Relaxed surfaces of Hf3PdSb7 (P21/m)

Miller indices refer to the conventional cell with roughly a = 9.0 Å, b = 4.0 Å, c = 14.7 Å, beta = 101.8°. A slab's termination, or an adsorbate's site, needn't be the most stable one. Unless it was free, the lattice is the bulk crystal's, which may come from another functional.

A (100) slab (6 Hf, 2 Pd and 14 Sb atoms), relaxed in RPBE:
22
Lattice="4.0119 0 0 0 14.8586 0 0 0 23.0978" pbc="T T F"
Sb 3.009 1.133 7.532
Sb 3.009 4.498 7.528
Pd 1.003 2.819 8.339
Sb 3.009 8.25 8.748
Sb 3.009 12.239 8.763
Hf 1.003 5.998 9.211
Hf 1.003 14.501 9.217
Hf 1.003 10.232 9.876
Sb 1.003 2.809 10.952
Sb 3.009 5.318 11.347
Sb 3.009 0.312 11.361
Sb 1.003 12.745 11.737
Sb 1.003 7.739 11.75
Sb 3.009 10.248 12.146
Hf 3.009 2.825 13.222
Hf 3.009 7.059 13.887
Hf 3.009 13.414 13.88
Sb 1.003 0.818 14.334
Sb 1.003 4.807 14.349
Pd 3.009 10.238 14.759
Sb 1.003 8.558 15.569
Sb 1.003 11.924 15.566

A (100) slab with H added as an adsorbate (1 H, 12 Hf, 4 Pd and 28 Sb atoms), relaxed in RPBE with the first 28 atoms held:
45
Lattice="8.0237 0 0 0 14.8586 0 0 0 23.0978" pbc="T T F"
Sb 3.009 1.133 6.282
Sb 7.021 1.133 6.282
Sb 3.009 4.498 6.278
Sb 7.021 4.498 6.278
Pd 1.003 2.819 7.089
Pd 5.015 2.819 7.089
Sb 3.009 8.25 7.498
Sb 7.021 8.25 7.498
Sb 3.009 12.239 7.513
Sb 7.021 12.239 7.513
Hf 1.003 5.998 7.961
Hf 5.015 5.998 7.961
Hf 1.003 14.501 7.967
Hf 5.015 14.501 7.967
Hf 1.003 10.232 8.626
Hf 5.015 10.232 8.626
Sb 1.003 2.809 9.702
Sb 5.015 2.809 9.702
Sb 3.009 0.312 10.111
Sb 7.021 0.312 10.111
Sb 3.009 5.318 10.097
Sb 7.021 5.318 10.097
Sb 1.003 7.739 10.5
Sb 5.015 7.739 10.5
Sb 1.003 12.745 10.487
Sb 5.015 12.745 10.487
Sb 3.009 10.248 10.896
Sb 7.021 10.248 10.896
Hf 2.994 2.83 11.97
Hf 7.035 2.83 11.97
Hf 3.005 7.031 12.639
Hf 7.025 7.031 12.639
Hf 2.989 13.393 12.642
Hf 7.041 13.393 12.642
Sb 1.003 0.809 13.093
Sb 1.003 4.793 13.142
Sb 5.015 4.775 13.102
Sb 5.015 0.829 13.25
Pd 3.013 10.22 13.509
Pd 7.017 10.22 13.509
Sb 5.015 8.536 14.311
Sb 1.003 8.554 14.321
Sb 1.003 11.901 14.346
Sb 5.015 11.919 14.298
H 5.015 1.141 14.947

A (100) slab with H added as an adsorbate (1 H, 12 Hf, 4 Pd and 28 Sb atoms), relaxed in RPBE with the first 28 atoms held:
45
Lattice="8.0237 0 0 0 14.8586 0 0 0 23.0978" pbc="T T F"
Sb 3.009 1.133 6.282
Sb 7.021 1.133 6.282
Sb 3.009 4.498 6.278
Sb 7.021 4.498 6.278
Pd 1.003 2.819 7.089
Pd 5.015 2.819 7.089
Sb 3.009 8.25 7.498
Sb 7.021 8.25 7.498
Sb 3.009 12.239 7.513
Sb 7.021 12.239 7.513
Hf 1.003 5.998 7.961
Hf 5.015 5.998 7.961
Hf 1.003 14.501 7.967
Hf 5.015 14.501 7.967
Hf 1.003 10.232 8.626
Hf 5.015 10.232 8.626
Sb 1.003 2.809 9.702
Sb 5.015 2.809 9.702
Sb 3.009 0.312 10.111
Sb 7.021 0.312 10.111
Sb 3.009 5.318 10.097
Sb 7.021 5.318 10.097
Sb 1.003 7.739 10.5
Sb 5.015 7.739 10.5
Sb 1.003 12.745 10.487
Sb 5.015 12.745 10.487
Sb 3.009 10.248 10.896
Sb 7.021 10.248 10.896
Hf 3.015 2.828 11.971
Hf 7.041 2.811 11.966
Hf 7.011 7.086 12.641
Hf 3.028 13.424 12.633
Hf 7.039 13.444 12.632
Hf 3.036 7.03 12.699
Sb 1.026 0.825 13.109
Sb 5.024 0.837 13.08
Sb 0.991 4.808 13.08
Sb 5.06 4.789 13.063
Pd 3.065 10.199 13.519
Pd 7.062 10.33 13.482
Sb 0.987 8.641 14.291
Sb 5.016 11.95 14.301
Sb 5.011 8.508 14.447
Sb 1.069 11.966 14.362
H 3.486 6.974 14.571

A (100) slab with N added as an adsorbate (12 Hf, 1 N, 4 Pd and 28 Sb atoms), relaxed in RPBE with the first 28 atoms held:
45
Lattice="8.0237 0 0 0 14.8586 0 0 0 23.0978" pbc="T T F"
Sb 3.009 1.133 6.282
Sb 7.021 1.133 6.282
Sb 3.009 4.498 6.278
Sb 7.021 4.498 6.278
Pd 1.003 2.819 7.089
Pd 5.015 2.819 7.089
Sb 3.009 8.25 7.498
Sb 7.021 8.25 7.498
Sb 3.009 12.239 7.513
Sb 7.021 12.239 7.513
Hf 1.003 5.998 7.961
Hf 5.015 5.998 7.961
Hf 1.003 14.501 7.967
Hf 5.015 14.501 7.967
Hf 1.003 10.232 8.626
Hf 5.015 10.232 8.626
Sb 1.003 2.809 9.702
Sb 5.015 2.809 9.702
Sb 3.009 0.312 10.111
Sb 7.021 0.312 10.111
Sb 3.009 5.318 10.097
Sb 7.021 5.318 10.097
Sb 1.003 7.739 10.5
Sb 5.015 7.739 10.5
Sb 1.003 12.745 10.487
Sb 5.015 12.745 10.487
Sb 3.009 10.248 10.896
Sb 7.021 10.248 10.896
Hf 3.076 2.964 11.998
Hf 6.953 2.964 11.998
Hf 3.052 7.111 12.651
Hf 6.977 7.111 12.65
Hf 2.839 13.393 12.748
Hf 7.191 13.393 12.748
Sb 5.015 0.789 13.025
Sb 5.015 4.891 13.224
Sb 1.003 4.918 13.282
Pd 2.961 10.425 13.532
Pd 7.068 10.425 13.532
N 1.003 13.685 13.618
Sb 1.003 2.088 13.928
Sb 1.003 8.604 14.276
Sb 5.015 8.685 14.267
Sb 5.015 11.981 14.452
Sb 1.003 11.798 14.851

A (100) slab with N added as an adsorbate (12 Hf, 1 N, 4 Pd and 28 Sb atoms), relaxed in RPBE with the first 28 atoms held:
45
Lattice="8.0237 0 0 0 14.8586 0 0 0 23.0978" pbc="T T F"
Sb 3.009 1.133 6.282
Sb 7.021 1.133 6.282
Sb 3.009 4.498 6.278
Sb 7.021 4.498 6.278
Pd 1.003 2.819 7.089
Pd 5.015 2.819 7.089
Sb 3.009 8.25 7.498
Sb 7.021 8.25 7.498
Sb 3.009 12.239 7.513
Sb 7.021 12.239 7.513
Hf 1.003 5.998 7.961
Hf 5.015 5.998 7.961
Hf 1.003 14.501 7.967
Hf 5.015 14.501 7.967
Hf 1.003 10.232 8.626
Hf 5.015 10.232 8.626
Sb 1.003 2.809 9.702
Sb 5.015 2.809 9.702
Sb 3.009 0.312 10.111
Sb 7.021 0.312 10.111
Sb 3.009 5.318 10.097
Sb 7.021 5.318 10.097
Sb 1.003 7.739 10.5
Sb 5.015 7.739 10.5
Sb 1.003 12.745 10.487
Sb 5.015 12.745 10.487
Sb 3.009 10.248 10.896
Sb 7.021 10.248 10.896
Hf 2.803 2.976 12.07
Hf 7.227 2.976 12.07
Hf 3.06 7.073 12.656
Hf 6.97 7.073 12.656
Hf 3.109 13.387 12.661
Hf 6.92 13.387 12.661
Sb 5.015 0.903 13.006
N 1.003 3.107 12.997
Sb 5.015 4.804 13.112
Pd 2.955 10.333 13.531
Pd 7.075 10.333 13.531
Sb 1.003 5.27 13.894
Sb 1.003 14.781 14.129
Sb 1.003 8.544 14.337
Sb 5.015 8.657 14.317
Sb 5.015 11.892 14.451
Sb 1.003 11.894 14.656

A (100) slab (12 Hf, 4 Pd and 28 Sb atoms), relaxed in RPBE with the first 28 atoms held:
44
Lattice="8.0237 0 0 0 14.8586 0 0 0 23.0978" pbc="T T F"
Sb 3.009 1.133 6.282
Sb 7.021 1.133 6.282
Sb 3.009 4.498 6.278
Sb 7.021 4.498 6.278
Pd 1.003 2.819 7.089
Pd 5.015 2.819 7.089
Sb 3.009 8.25 7.498
Sb 7.021 8.25 7.498
Sb 3.009 12.239 7.513
Sb 7.021 12.239 7.513
Hf 1.003 5.998 7.961
Hf 5.015 5.998 7.961
Hf 1.003 14.501 7.967
Hf 5.015 14.501 7.967
Hf 1.003 10.232 8.626
Hf 5.015 10.232 8.626
Sb 1.003 2.809 9.702
Sb 5.015 2.809 9.702
Sb 3.009 0.312 10.111
Sb 7.021 0.312 10.111
Sb 3.009 5.318 10.097
Sb 7.021 5.318 10.097
Sb 1.003 7.739 10.5
Sb 5.015 7.739 10.5
Sb 1.003 12.745 10.487
Sb 5.015 12.745 10.487
Sb 3.009 10.248 10.896
Sb 7.021 10.248 10.896
Hf 3.078 2.91 11.986
Hf 6.951 2.91 11.986
Hf 3.059 7.05 12.649
Hf 6.971 7.05 12.649
Hf 3.134 13.311 12.631
Hf 6.896 13.311 12.631
Sb 5.015 0.773 13.093
Sb 5.015 4.835 13.246
Sb 1.003 4.822 13.265
Pd 2.907 10.29 13.529
Pd 7.123 10.29 13.529
Sb 1.003 1.934 13.874
Sb 1.003 8.463 14.299
Sb 5.015 8.664 14.318
Sb 1.003 12.194 14.342
Sb 5.015 11.86 14.409
